Relaxed point defects in Cd3Te2Se (Cc)

Each is one defect in a periodic cell, named by the atoms that it adds and removes. Nearby atoms may have rearranged, and its site needn't be the most stable one. Unless it was free, the lattice is the bulk crystal's, which may come from another functional.

One Se vacancy (Cd24Se7Te16, charge +2), relaxed in r2SCAN+rVV10:
47
Lattice="-6.495 6.7655 7.3554 -6.495 -6.7655 7.3554 9.12 6.7655 7.3646" pbc="T T T"
Cd -1.212 -1.006 3.654
Cd -1.35 3.336 3.768
Se -2.555 1.094 4.561
Te 1.304 3.339 4.698
Cd -2.249 1.547 7.076
Cd -6.501 3.537 7.415
Cd 1.293 3.481 7.53
Cd -2.509 5.606 7.534
Cd 5.42 5.618 7.525
Te 3.964 3.367 8.34
Se 0.025 5.674 8.299
Te 0.103 1.085 8.409
Te -3.883 3.302 8.401
Se 7.91 5.68 8.37
Cd 0.035 5.736 10.936
Cd 3.859 3.193 11.134
Cd 4.025 7.976 11.148
Cd -7.692 1.091 11.164
Cd 0.116 1.19 11.223
Cd -3.83 3.249 11.215
Cd -3.669 7.894 11.213
Cd -0.04 9.97 11.238
Cd -3.918 -1.014 11.829
Te -9.064 3.455 11.902
Te 2.694 5.627 11.907
Se 2.642 1.05 12
Te -5.107 5.621 11.999
Te 2.646 10.224 12.005
Te -9.094 -1.133 12.071
Te -1.194 -1.14 12.061
Se -5.213 1.185 12.12
Te -1.2 3.474 12.064
Se -1.2 7.792 12.076
Cd -8.742 2.912 14.547
Cd 2.627 0.984 14.626
Cd 2.072 5.625 14.559
Cd -1.302 7.817 14.741
Cd -5.185 1.067 14.807
Cd -4.975 5.641 14.774
Cd -1.336 3.467 14.871
Te -2.531 1.094 15.705
Te 1.36 3.255 15.704
Se -2.508 5.675 15.703
Te 1.358 7.977 15.734
Te -10.404 1.116 15.76
Te -6.369 3.413 15.792
Cd -2.572 5.736 18.345

One Se vacancy (Cd24Se7Te16, charge -2), relaxed in r2SCAN+rVV10:
47
Lattice="-6.495 6.7655 7.3554 -6.495 -6.7655 7.3554 9.12 6.7655 7.3646" pbc="T T T"
Cd -1.397 -1.003 3.752
Cd -1.28 3.098 3.905
Te 1.461 3.714 4.444
Se -2.587 1.028 5.003
Cd 1.378 3.536 7.272
Cd -6.514 -5.786 7.417
Cd -3.187 -3.011 7.451
Cd -6.588 3.416 7.547
Cd -2.407 5.621 7.457
Cd 5.276 5.66 7.465
Cd -5.534 -1.587 7.609
Cd -2.857 0.725 8.022
Te 0.026 1.256 8.304
Te 4.03 3.24 8.275
Te -3.874 3.406 8.344
Se 0.121 5.664 8.331
Se 7.787 5.636 8.406
Cd -3.746 -0.586 10.302
Cd -7.569 1.087 11.034
Cd 0.07 5.739 11.021
Cd 0.194 1.128 11.135
Cd 3.934 3.282 11.106
Cd -0.052 10.086 11.109
Cd -3.969 3.331 11.165
Cd -3.794 8.018 11.163
Cd 4.109 7.859 11.255
Te -9.005 -1.185 11.988
Te -1.332 -1.086 11.996
Te -9.006 3.319 11.984
Te -1.247 3.43 12.028
Se -1.234 7.852 12.017
Te 2.627 10.173 12.043
Se -5.111 1.101 12.058
Se 2.689 1.096 12.069
Te 2.679 5.582 12.119
Te -5.184 5.719 12.063
Cd -5.317 1.169 14.733
Cd -1.072 7.686 14.705
Cd -1.27 3.504 14.862
Cd -5.137 5.651 14.904
Te -6.766 3.449 15.642
Te 1.644 7.569 15.594
Te -10.331 1.083 15.691
Se -2.563 5.683 15.72
Te -2.615 1.182 15.761
Te 1.384 3.33 15.778
Cd -2.56 5.723 18.42

One Te vacancy (Cd24Se8Te15, charge +2), relaxed in r2SCAN+rVV10:
47
Lattice="-6.495 6.7655 7.3554 -6.495 -6.7655 7.3554 9.12 6.7655 7.3646" pbc="T T T"
Cd -1.324 -1.064 3.591
Cd -1.905 3.255 3.622
Se -2.58 1.011 4.68
Cd -2.642 1.07 7.331
Cd -2.553 -3.232 7.462
Cd -6.394 -1.072 7.475
Cd -6.509 3.51 7.454
Cd -2.506 5.623 7.52
Cd 5.321 5.67 7.52
Cd 1.236 3.524 8.11
Se -3.865 -1.089 8.304
Te 0.012 1.079 8.329
Te 3.964 3.336 8.308
Se 7.841 5.66 8.325
Te -3.869 3.348 8.392
Se 0.007 5.767 8.391
Cd -3.582 -0.533 10.816
Cd -3.457 7.363 10.934
Cd -7.654 1.167 11.104
Cd 3.933 3.226 11.139
Cd 0.045 5.755 11.084
Cd 0.058 10.011 11.094
Cd 0.151 1.099 11.174
Cd -3.935 3.275 11.211
Cd 4.004 7.855 11.189
Se 2.657 1.086 12.025
Te -9.038 3.419 12.021
Te -1.238 3.413 11.996
Te 2.671 5.568 12.038
Te 2.689 10.184 12.026
Te -1.225 -1.203 12.057
Te -9.032 -1.087 12.072
Se -5.177 1.075 12.061
Te -5.223 5.623 12.083
Se -1.2 7.885 12.069
Cd -5.108 1.036 14.729
Cd 2.585 0.981 14.678
Cd -1.304 7.74 14.735
Cd -1.234 3.503 14.796
Cd -4.965 5.615 14.894
Te -10.377 1.198 15.655
Te -2.507 1.178 15.733
Te -6.409 3.341 15.669
Te 1.442 3.345 15.7
Se -2.488 5.634 15.75
Te 1.338 7.938 15.688
Cd -2.573 5.747 18.414

One Te vacancy (Cd24Se8Te15, charge -2), relaxed in r2SCAN+rVV10:
47
Lattice="-6.495 6.7655 7.3554 -6.495 -6.7655 7.3554 9.12 6.7655 7.3646" pbc="T T T"
Cd -1.235 3.231 3.749
Cd -1.262 -1.183 3.804
Se -2.519 1.042 4.673
Te 1.41 3.395 4.713
Cd -2.581 0.978 7.358
Cd 1.091 3.68 7.522
Cd 5.386 5.603 7.509
Cd -3.31 6.069 7.514
Cd -6.404 -1.246 7.559
Cd -6.513 3.435 7.559
Cd -2.843 -3.647 8.123
Te 0.103 1.129 8.327
Te -3.809 3.318 8.346
Se -0.314 5.82 8.287
Se -3.869 -1.105 8.388
Te 3.862 3.369 8.368
Se 7.863 5.618 8.462
Cd -3.559 8.317 10.279
Cd -0.022 5.807 10.949
Cd -3.969 -0.978 11.056
Cd 0.062 10.048 11.088
Cd 0.232 1.119 11.168
Cd -7.739 1.158 11.24
Cd 3.977 3.24 11.207
Cd -3.952 3.369 11.169
Cd 4.068 7.882 11.207
Te -4.983 5.944 11.75
Se -1.301 7.92 11.939
Te -1.251 -1.131 12.027
Te -1.211 3.422 11.996
Te -9.041 -1.21 12.059
Se 2.728 1.047 12.077
Se -5.177 1.173 12.074
Te 2.618 5.607 12.051
Te 2.708 10.219 12.061
Te -9.083 3.356 12.41
Cd -4.933 5.706 14.589
Cd -1.353 7.828 14.616
Cd -12.265 0.577 14.813
Cd -5.281 1.051 14.777
Cd -1.082 3.386 14.822
Te 1.63 2.997 15.647
Te -6.412 3.497 15.611
Se -2.445 5.588 15.61
Te -2.559 1.123 15.717
Te 1.285 7.84 15.75
Cd -2.509 5.764 18.292

One Te vacancy (Cd24Se8Te15, charge -1, atomic moments summing to 0.5 μB), relaxed in r2SCAN+rVV10:
47
Lattice="-6.495 6.7655 7.3554 -6.495 -6.7655 7.3554 9.12 6.7655 7.3646" pbc="T T T"
Cd -1.256 -1.133 3.806
Cd -1.26 3.26 3.833
Te 1.446 3.338 4.629
Se -2.532 1.058 4.703
Cd -2.585 0.99 7.387
Cd -5.853 -6.035 7.505
Cd -6.404 -1.216 7.549
Cd 1.154 3.625 7.474
Cd 5.424 5.632 7.504
Cd -6.513 3.431 7.555
Cd -3.154 6.139 7.609
Cd -2.83 -3.655 7.964
Te -3.807 3.383 8.34
Se -0.265 5.776 8.251
Se -3.863 -1.144 8.381
Te 0.1 1.14 8.365
Te 3.897 3.382 8.352
Se 7.925 5.657 8.457
Cd -3.626 8.151 10.258
Cd -0.01 5.796 10.921
Cd -3.949 -0.995 11.052
Cd 0.05 10.037 11.108
Cd 0.249 1.121 11.22
Cd -7.728 1.157 11.208
Cd 3.954 3.248 11.193
Cd -3.933 3.339 11.162
Cd 4.06 7.879 11.211
Te -4.988 5.894 11.793
Se -1.349 7.901 11.871
Te -1.242 -1.134 12.031
Se -5.173 1.149 12.047
Te -1.202 3.428 11.997
Te 2.612 5.607 12.048
Te -9.066 -1.15 12.133
Se 2.766 1.046 12.138
Te 2.694 10.207 12.061
Te -9.083 3.368 12.346
Cd -4.992 5.691 14.64
Cd -1.395 7.817 14.579
Cd -5.247 1.02 14.746
Cd -1.123 3.403 14.817
Te -6.45 3.423 15.627
Se -2.484 5.596 15.625
Te -2.551 1.122 15.722
Te 1.584 3.068 15.711
Te 1.253 7.849 15.724
Cd -2.519 5.744 18.304

One interstitial Se atom (Cd24Se9Te16, charge -2), relaxed in r2SCAN+rVV10:
49
Lattice="-6.495 6.7655 7.3554 -6.495 -6.7655 7.3554 9.12 6.7655 7.3646" pbc="T T T"
Cd -1.325 -1.056 3.829
Cd -1.398 3.339 3.934
Se -2.719 1.113 4.508
Te 1.326 3.472 4.712
Cd -3.015 1.179 7.145
Cd -6.429 -1.135 7.42
Cd 5.379 5.667 7.435
Cd -2.588 -3.168 7.492
Cd -2.387 5.638 7.521
Cd 1.281 3.33 7.573
Cd -6.25 -5.737 7.896
Te -0.415 1.124 7.931
Se -3.935 -1.045 8.324
Te 4.059 3.409 8.308
Se 0.132 5.655 8.338
Te -4.015 3.494 8.352
Se 7.811 5.724 8.53
Cd 0.328 0.935 10.863
Cd -3.9 -1.018 10.997
Cd 0.004 5.749 11.018
Cd 3.904 7.909 11
Cd -0.037 10 11.14
Cd -7.66 1.177 11.164
Cd 3.718 2.97 11.19
Cd -3.877 3.311 11.168
Cd -3.724 7.917 11.382
Te -1.111 3.243 11.674
Te -1.242 -1.125 11.96
Se -5.145 1.117 12.003
Te -9.16 3.394 12.047
Te 2.667 5.563 11.964
Te 2.637 10.212 12.024
Te -9.129 -1.048 12.079
Te -5.143 5.615 12.146
Se -1.186 7.833 12.137
Se 2.627 1.105 12.726
Cd -0.907 3.203 14.427
Cd -5.216 1.057 14.675
Cd -1.353 7.615 14.849
Cd 2.448 10.366 14.832
Cd -4.804 5.694 15.009
Se -2.133 5.191 15.46
Te -2.547 1.168 15.56
Te -6.396 3.415 15.685
Te 1.359 7.928 15.719
Te -10.071 1.184 15.943
Te 1.478 3.359 15.877
Se -3.987 7.424 16.861
Cd -2.694 5.886 18.493

One interstitial Se atom (Cd24Se9Te16, charge -1, atomic moments summing to 0.6 μB), loosely relaxed in r2SCAN+rVV10:
49
Lattice="-6.495 6.7655 7.3554 -6.495 -6.7655 7.3554 9.12 6.7655 7.3646" pbc="T T T"
Cd -1.249 -1.008 3.799
Cd -1.348 3.332 3.906
Se -2.658 1.116 4.563
Te 1.388 3.517 4.616
Cd -2.946 1.106 7.251
Te -0.218 1.199 7.44
Cd -2.413 5.644 7.422
Cd -2.623 -3.228 7.478
Cd -6.426 -1.13 7.468
Cd 1.294 3.538 7.475
Cd 5.304 5.531 7.58
Cd -6.305 -5.769 7.821
Se -3.913 -1.079 8.325
Te -3.938 3.456 8.322
Te 3.948 3.268 8.43
Se 0.073 5.706 8.355
Se 7.811 5.689 8.49
Se 1.801 0.562 9.493
Cd -3.869 -0.965 10.977
Cd 0.028 5.742 11.032
Cd -3.877 3.227 11.112
Cd 3.98 7.959 11.052
Cd -7.681 1.124 11.187
Cd 0.017 10.023 11.167
Cd 3.837 3.179 11.271
Cd -3.71 7.922 11.346
Cd 0.397 0.956 11.599
Te -1.139 3.284 11.776
Te -9.182 -1.092 11.996
Se -5.159 1.101 12.019
Te -9.054 3.434 12.042
Te -5.058 5.56 12.047
Te 2.669 5.649 12.016
Te 2.676 10.254 12.018
Te -1.288 -1.201 12.106
Se -1.176 7.845 12.105
Se 2.906 1.096 12.587
Cd -1.049 3.277 14.567
Cd -5.201 1.055 14.685
Cd -1.273 7.7 14.775
Cd 2.522 10.349 14.826
Cd -4.855 5.507 14.896
Se -2.216 5.377 15.541
Te -2.547 1.125 15.612
Te -6.453 3.351 15.711
Te 1.384 7.946 15.733
Te 1.446 3.334 15.813
Te -10.129 1.143 15.902
Cd -2.774 5.876 18.209

One interstitial Te atom (Cd24Se8Te17, charge -2), loosely relaxed in r2SCAN+rVV10:
49
Lattice="-6.495 6.7655 7.3554 -6.495 -6.7655 7.3554 9.12 6.7655 7.3646" pbc="T T T"
Cd -1.473 -1.167 3.773
Cd -1.46 3.365 4.029
Se -2.689 1.075 4.542
Te 1.314 3.504 4.634
Cd -2.792 1.094 7.184
Cd 5.471 5.854 7.194
Cd -6.398 -1.143 7.419
Cd -2.556 -3.203 7.499
Cd 1.477 3.509 7.468
Cd -6.634 3.468 7.569
Cd -2.338 5.604 7.641
Te -0.125 1.191 7.85
Cd -6.345 -5.73 8.162
Te 4.182 3.648 8.194
Se -3.888 -1.055 8.29
Te -3.928 3.384 8.33
Se 0.184 5.686 8.376
Se 7.794 5.631 8.511
Cd 0.48 1.065 10.721
Cd -3.899 -0.989 10.958
Cd 3.945 7.86 11.023
Cd -0.022 10.118 11.048
Cd -0.038 5.754 11.068
Cd -7.741 1.133 11.216
Cd -3.879 3.262 11.153
Cd 3.593 2.901 11.261
Cd -3.757 7.915 11.354
Te -1.112 3.22 11.622
Te -1.198 -0.978 11.76
Te -5.247 5.589 11.904
Se -5.193 1.1 11.994
Te 2.642 5.537 11.97
Se -1.185 7.95 11.968
Te -9.279 3.326 12.069
Te 2.592 10.097 12.114
Te -9.185 -1.059 12.227
Se 2.299 1.219 13.018
Cd -0.888 3.217 14.405
Cd -5.186 1.074 14.667
Cd -4.816 5.734 14.734
Cd -1.33 7.873 14.662
Se -2.203 5.382 14.776
Te -2.523 1.231 15.58
Te -6.339 3.474 15.599
Te 1.309 7.845 15.778
Te -10.106 1.174 15.916
Te 1.406 3.448 15.981
Te -3.461 7.363 17.03
Cd -2.889 5.939 19.299

One interstitial Te atom (Cd24Se8Te17, charge -1, atomic moments summing to 0.6 μB), loosely relaxed in r2SCAN+rVV10:
49
Lattice="-6.495 6.7655 7.3554 -6.495 -6.7655 7.3554 9.12 6.7655 7.3646" pbc="T T T"
Cd -1.452 -1.081 3.685
Cd -1.352 3.271 4.007
Se -2.661 1.079 4.638
Te 1.386 3.462 4.651
Cd -2.828 1.14 7.286
Cd 5.307 5.844 7.316
Cd -6.389 -1.138 7.398
Cd -2.633 -3.204 7.48
Cd 1.307 3.568 7.463
Cd -6.68 3.49 7.633
Cd -2.412 5.645 7.717
Cd -6.504 -5.644 7.929
Te -0.179 1.266 8.085
Te 4.026 3.559 8.217
Se -3.908 -1.046 8.327
Te -3.981 3.422 8.408
Se 0.118 5.73 8.441
Se 7.725 5.699 8.409
Cd 0.568 0.987 10.864
Cd -3.878 -0.985 10.991
Cd 3.845 2.913 11.022
Cd 0.014 5.72 11.139
Cd -7.647 1.144 11.233
Cd -3.812 3.309 11.234
Cd 3.952 7.823 11.153
Cd -3.671 7.898 11.296
Te -1.055 3.194 11.785
Te -5.275 5.646 11.847
Te -1.197 -0.997 11.877
Se -1.107 7.995 11.9
Se -5.121 1.121 12.03
Te -9.151 3.363 12.032
Te 2.701 5.457 11.974
Te 2.603 10.061 12.197
Te -8.962 -1.111 12.277
Se 2.595 1.206 12.683
Se -2.418 5.556 14.291
Cd -1.118 3.341 14.614
Cd -1.262 7.931 14.601
Cd -5.235 1.076 14.691
Cd -5.112 5.775 14.688
Te -6.423 3.46 15.593
Te -2.608 1.252 15.706
Te -10.264 1.207 15.847
Te 1.295 7.826 15.794
Te 1.314 3.494 15.934
Te -3.331 6.861 16.885
Cd -6.449 3.415 18.385
Cd -2.587 5.724 19.243

Cd in place of one Se atom (Cd25Se7Te16, charge +4), relaxed in r2SCAN+rVV10:
48
Lattice="-6.495 6.7655 7.3554 -6.495 -6.7655 7.3554 9.12 6.7655 7.3646" pbc="T T T"
Cd -1.264 -0.986 3.629
Cd -1.428 3.352 3.72
Se -2.608 1.104 4.499
Te 1.225 3.286 4.684
Cd -2.298 1.61 6.982
Cd 1.335 3.744 7.45
Cd -2.663 5.608 7.492
Cd 5.37 5.614 7.911
Te 0.131 1.161 8.322
Te 3.907 3.309 8.346
Se -0.13 5.695 8.34
Se 7.912 5.686 8.344
Te -3.934 3.272 8.378
Cd -0.938 -1.129 9.459
Cd 0.038 5.745 10.975
Cd -7.774 1.099 11.137
Cd -3.892 3.223 11.171
Cd 3.816 3.198 11.16
Cd -3.712 7.875 11.18
Cd 3.96 7.993 11.159
Cd 0.143 1.31 11.312
Cd -0.022 9.891 11.355
Cd -4.065 -1.053 11.767
Te -9.101 3.477 11.859
Te -5.158 5.604 11.914
Te 2.676 5.634 11.892
Se 2.629 1.033 11.992
Te -1.286 3.512 12.035
Te 2.625 10.263 12
Te -9.135 -1.128 12.053
Se -5.285 1.18 12.084
Se -1.271 7.766 12.072
Te -1.298 -1.118 12.196
Cd -8.782 2.862 14.466
Cd 2.073 5.637 14.546
Cd 2.591 1.016 14.616
Cd -4.892 5.623 14.633
Cd -5.143 0.825 14.7
Cd -1.3 7.787 14.723
Cd -1.322 3.494 14.831
Cd 2.567 10.274 14.772
Te -2.584 1.157 15.696
Te -6.346 3.316 15.749
Te 1.337 3.272 15.675
Se -2.523 5.669 15.691
Te 1.321 7.969 15.72
Te -10.452 1.151 15.75
Cd -2.58 5.744 18.314

Cd in place of one Se atom (Cd25Se7Te16, charge -2), relaxed in r2SCAN+rVV10:
48
Lattice="-6.495 6.7655 7.3554 -6.495 -6.7655 7.3554 9.12 6.7655 7.3646" pbc="T T T"
Cd -1.276 -1.075 3.813
Se -2.475 1.246 4.32
Te 1.367 3.371 4.796
Cd -3.449 1.141 6.786
Cd -5.247 -1.106 7.077
Cd -6.536 -5.716 7.419
Cd -2.361 5.658 7.441
Cd -3.267 -3.11 7.541
Cd -6.526 3.456 7.548
Cd 1.198 3.269 7.615
Cd 5.379 5.568 7.831
Te 3.968 3.164 8.334
Se 0.135 5.633 8.328
Te -0.295 1.003 8.392
Te -3.82 3.476 8.378
Se 7.931 5.653 8.495
Cd -3.113 -0.589 8.901
Cd -7.652 -3.352 10.875
Cd -7.592 1.132 10.968
Cd -0.025 5.71 10.977
Cd 4.054 7.916 11.007
Cd 3.959 3.183 11.146
Cd 0.129 1.031 11.187
Cd -3.906 3.189 11.196
Cd -3.751 7.865 11.209
Cd -0.031 10.045 11.173
Cd -3.785 -1.01 11.419
Te 2.68 5.605 11.822
Te -9.004 -1.122 11.973
Te -8.995 3.317 12.042
Te -1.215 3.388 12.035
Te 2.676 10.157 12.048
Se 2.663 1.045 12.071
Se -1.217 7.815 12.064
Se -5.212 1.125 12.2
Te -5.116 5.583 12.157
Te -1.099 -1.195 12.39
Cd -1.065 7.683 14.752
Cd -5.289 1.186 14.859
Cd -1.101 3.574 14.871
Cd -5.154 5.597 14.996
Te 1.646 3.622 15.467
Te 1.656 7.631 15.54
Te -2.527 1.234 15.58
Te -10.357 1.035 15.749
Te -6.774 3.394 15.74
Se -2.549 5.657 15.724
Cd -2.554 5.713 18.402

Cd in place of one Se atom (Cd25Se7Te16, charge -4), relaxed in r2SCAN+rVV10:
48
Lattice="-6.495 6.7655 7.3554 -6.495 -6.7655 7.3554 9.12 6.7655 7.3646" pbc="T T T"
Cd -1.259 -1.116 3.715
Cd -1.221 3.282 3.703
Se -2.467 1.099 4.505
Te 1.413 3.46 4.718
Cd -3.644 0.294 6.921
Cd -6.313 -5.712 7.458
Cd -6.35 3.379 7.521
Cd 1.329 3.618 7.509
Cd 5.6 5.608 7.554
Cd -3.436 -2.512 7.658
Cd -2.706 5.571 7.68
Cd -5.966 -1.123 7.804
Te -3.671 2.993 8.252
Se -0.035 5.71 8.333
Te 4.008 3.413 8.408
Te 0.268 1.173 8.453
Cd -2.061 -0.517 9.112
Cd -4.597 -0.97 10.265
Cd -0.01 5.714 10.986
Cd -7.664 1.161 11.105
Cd -3.952 3.12 11.056
Cd -3.78 7.933 11.071
Cd 0.019 10.101 11.14
Cd 3.987 3.355 11.247
Cd 4.09 7.796 11.154
Cd 0.304 1.053 11.282
Te -1.251 3.353 11.992
Te -5.05 5.581 12.019
Se -1.252 7.871 12.003
Te 2.725 10.147 12.025
Te -8.993 -1.164 12.092
Te -1.271 -1.13 12.145
Se -5.195 1.054 12.126
Se 2.822 1.082 12.113
Te 2.553 5.623 12.108
Te -8.982 3.387 12.165
Cd -1.339 7.835 14.68
Cd -5.223 1.099 14.78
Cd -1.311 3.429 14.819
Cd -5.042 5.544 14.885
Te -10.155 1.39 15.633
Te 1.362 3.353 15.595
Te 1.29 7.859 15.63
Te -2.518 1.047 15.692
Te -6.587 3.349 15.689
Se -2.496 5.643 15.707
Se 1.613 12.386 15.756
Cd -2.474 5.708 18.394

Cd in place of one Se atom (Cd25Se7Te16, charge -1, atomic moments summing to 0.5 μB), relaxed in r2SCAN+rVV10:
48
Lattice="-6.495 6.7655 7.3554 -6.495 -6.7655 7.3554 9.12 6.7655 7.3646" pbc="T T T"
Cd -1.252 -1 3.746
Se -2.469 1.224 4.508
Te 1.338 3.307 4.853
Cd -3.324 0.923 7.042
Cd -5.804 -0.496 7.095
Cd -2.412 5.568 7.455
Cd -6.496 3.616 7.559
Cd 1.08 3.235 7.656
Cd 5.368 5.57 7.693
Se 0.097 5.632 8.312
Te -0.384 0.936 8.354
Te 3.862 3.27 8.362
Te -3.831 3.364 8.404
Se 7.902 5.786 8.44
Cd -3.639 -1.355 8.711
Cd -7.674 -3.396 10.943
Cd -0.021 5.734 10.96
Cd 4.136 7.948 11.027
Cd -7.602 1.118 11.135
Cd 0.12 1.07 11.127
Cd -3.881 3.213 11.218
Cd 3.941 3.209 11.176
Cd -3.739 7.876 11.182
Cd 0.049 10.004 11.22
Cd -3.812 -1.118 11.38
Te 2.671 5.659 11.791
Te -9.027 -1.143 11.993
Se 2.635 1.078 12.049
Te -8.998 3.4 12.01
Te -1.185 3.415 12.03
Se -5.139 1.075 12.13
Te -5.111 5.591 12.107
Se -1.224 7.828 12.053
Te 2.731 10.168 12.086
Te -1.125 -1.197 12.247
Cd 2.578 1.192 14.748
Cd -1.274 7.781 14.726
Cd -5.071 1.003 14.78
Cd -9.036 3.276 14.847
Cd -1.022 3.651 14.843
Cd -5.108 5.662 14.931
Te 1.722 3.763 15.538
Te -2.374 1.265 15.597
Te -10.372 0.985 15.727
Se -2.542 5.671 15.73
Te 1.376 7.957 15.68
Te -6.358 3.266 15.771
Cd -2.57 5.741 18.407

Cd in place of one Se atom (Cd25Se7Te16, charge -3, atomic moments summing to 0.5 μB), relaxed in r2SCAN+rVV10:
48
Lattice="-6.495 6.7655 7.3554 -6.495 -6.7655 7.3554 9.12 6.7655 7.3646" pbc="T T T"
Cd -1.291 -1.109 3.729
Cd -1.28 3.267 3.731
Se -2.531 1.089 4.528
Te 1.365 3.376 4.736
Cd -3.67 0.414 6.976
Cd -6.335 -5.716 7.487
Cd -6.385 3.411 7.526
Cd 1.385 3.65 7.523
Cd 5.551 5.631 7.536
Cd -5.968 -1.125 7.634
Cd -2.622 5.61 7.597
Cd -3.488 -2.524 7.815
Te -3.687 3.116 8.257
Se -0.001 5.731 8.316
Te 4.063 3.376 8.39
Te 0.345 1.187 8.453
Cd -1.996 -0.388 9.092
Cd -4.415 -1.213 10.3
Cd -0.047 5.721 10.978
Cd -3.958 3.105 11.062
Cd 4.048 7.809 11.104
Cd -3.767 7.87 11.107
Cd 0.01 10.098 11.098
Cd -7.702 1.222 11.207
Cd 3.987 3.332 11.224
Cd 0.325 1.075 11.289
Se -5.165 0.939 11.988
Te -1.258 3.354 11.982
Te -5.082 5.545 12.027
Te 2.54 5.61 12.038
Se -1.24 7.877 12.019
Te 2.693 10.138 12.033
Te -9.016 -1.151 12.067
Te -1.267 -1.124 12.112
Se 2.824 1.085 12.142
Te -9.037 3.451 12.286
Cd -5.244 1.111 14.663
Cd -1.256 7.785 14.694
Cd -1.281 3.438 14.809
Cd -5.007 5.532 14.883
Te -2.559 1.077 15.647
Te -6.611 3.361 15.643
Te 1.381 3.376 15.626
Te -10.172 1.335 15.674
Se -2.472 5.634 15.72
Te 1.366 7.84 15.726
Se 1.553 12.399 15.773
Cd -2.517 5.701 18.409

Cd in place of one Te atom (Cd25Se8Te15, charge +2), relaxed in r2SCAN+rVV10:
48
Lattice="-6.495 6.7655 7.3554 -6.495 -6.7655 7.3554 9.12 6.7655 7.3646" pbc="T T T"
Cd -1.321 -0.968 3.668
Cd -1.348 3.211 3.817
Te 1.324 3.488 4.647
Se -2.594 1.084 4.705
Cd -2.441 -2.937 7.369
Cd -2.583 1.044 7.367
Cd -6.555 3.502 7.441
Cd -2.294 5.28 7.381
Cd -6.371 -1.098 7.451
Cd 1.289 3.549 7.487
Cd 5.351 5.637 7.507
Te 0.068 1.139 8.296
Te 3.957 3.346 8.323
Se -3.885 -1.05 8.375
Te -3.911 3.316 8.385
Se 0.053 5.736 8.373
Se 7.874 5.675 8.379
Cd -3.809 -1.006 11.035
Cd 0.003 5.712 11.047
Cd -7.575 1.147 11.144
Cd 0.137 1.133 11.092
Cd 3.825 3.296 11.113
Cd -3.827 3.242 11.19
Cd 4.035 7.896 11.155
Cd -0.016 10.051 11.199
Cd -3.753 7.917 11.739
Te -9.078 -1.098 11.979
Se -5.106 1.083 12.018
Se 2.661 1.079 11.985
Te -9.079 3.401 11.971
Te -5.174 5.578 11.99
Te 2.64 5.64 12.027
Te 2.659 10.175 12.023
Te -1.214 -1.119 12.052
Te -1.192 3.405 12.05
Se -1.197 7.848 12.07
Cd -10.327 1.133 14.257
Cd 2.387 1.04 14.627
Cd -5.129 1.018 14.654
Cd -5.08 5.574 14.835
Cd -1.273 7.772 14.76
Cd -1.271 3.489 14.855
Te -2.532 1.141 15.712
Te -6.448 3.264 15.735
Te 1.412 3.372 15.743
Se -2.557 5.646 15.677
Te 1.359 7.913 15.722
Cd -2.64 5.697 18.322

Cd in place of one Te atom (Cd25Se8Te15, charge +4), relaxed in r2SCAN+rVV10:
48
Lattice="-6.495 6.7655 7.3554 -6.495 -6.7655 7.3554 9.12 6.7655 7.3646" pbc="T T T"
Cd -1.269 -1.054 3.64
Cd -1.986 3.273 3.679
Se -2.57 1 4.711
Cd -2.556 1.225 7.313
Cd -6.569 3.513 7.466
Cd -2.361 5.306 7.48
Cd 5.324 5.657 7.557
Cd 1.223 3.522 8.158
Te 3.942 3.353 8.33
Se -3.894 -1.068 8.371
Te -0.002 1.078 8.41
Se 7.83 5.653 8.389
Te -3.956 3.303 8.492
Se 0.006 5.769 8.471
Cd -5.138 -3.324 8.932
Cd -3.516 -0.48 10.916
Cd -3.393 7.312 10.965
Cd 3.948 3.204 11.135
Cd 0.081 10.008 11.135
Cd 0.159 1.064 11.244
Cd -7.591 1.195 11.196
Cd 0.058 5.774 11.163
Cd -3.899 3.289 11.316
Cd 4.011 7.867 11.262
Se 2.671 1.096 12.044
Te -9.036 3.44 12.01
Te -1.192 3.407 12.026
Te 2.7 5.546 12.03
Te -1.194 -1.23 12.112
Te -9.028 -1.048 12.102
Se -5.141 1.09 12.132
Te -5.195 5.644 12.127
Se -1.177 7.903 12.105
Te 2.701 10.177 12.069
Cd 2.538 0.888 14.641
Cd -1.622 3.518 14.744
Cd -8.846 3.583 14.743
Cd -1.343 7.78 14.747
Cd -5.097 1.003 14.783
Cd 2.577 5.869 14.753
Cd -4.959 5.665 14.931
Te -10.289 1.111 15.616
Te -6.315 3.347 15.728
Te 1.295 3.338 15.68
Te -2.504 1.137 15.814
Se -2.499 5.701 15.826
Te 1.261 8.003 15.794
Cd -2.585 5.731 18.486

Cd in place of one Te atom (Cd25Se8Te15, charge -2), relaxed in r2SCAN+rVV10:
48
Lattice="-6.495 6.7655 7.3554 -6.495 -6.7655 7.3554 9.12 6.7655 7.3646" pbc="T T T"
Cd -1.266 -1.147 3.743
Cd -1.29 3.395 3.874
Te 1.474 3.187 4.465
Se -2.525 1.093 4.564
Cd -2.652 1.008 7.2
Cd 1.344 3.425 7.259
Cd 5.297 5.6 7.442
Cd -6.385 -1.174 7.536
Cd -6.539 3.553 7.513
Te -0.004 1.121 8.177
Cd -2.823 -3.384 8.265
Te 3.959 3.309 8.345
Se 0.212 5.573 8.333
Cd -2.481 5.697 8.332
Se -3.901 -0.964 8.419
Te -3.877 3.235 8.352
Se 7.758 5.672 8.387
Cd -3.102 7.917 10.22
Cd -0.025 1.144 10.97
Cd 0.14 5.725 11.006
Cd -4.031 -1.052 11.094
Cd 4.063 7.909 11.144
Cd 0.108 10.077 11.065
Cd 4.028 3.212 11.189
Cd -4.051 3.311 11.169
Cd -7.779 1.135 11.266
Se 2.497 1.097 11.741
Te -5.008 5.888 11.771
Te -1.298 -1.156 11.973
Te -1.297 3.459 11.957
Se -1.072 7.877 12.008
Te 2.734 10.234 12.044
Se -5.21 1.106 12.082
Te 2.744 5.592 12.065
Te -9.08 -1.113 12.349
Te -9.043 3.411 12.36
Cd 2.44 0.98 14.443
Cd -4.981 5.694 14.588
Cd -1.228 7.794 14.676
Cd -5.231 1.053 14.757
Cd -1.308 3.542 14.784
Cd -10.599 1.018 14.953
Te -6.393 3.464 15.604
Te -2.546 1.153 15.675
Te 1.308 3.316 15.731
Se -2.535 5.707 15.683
Te 1.369 7.91 15.783
Cd -2.461 5.793 18.39
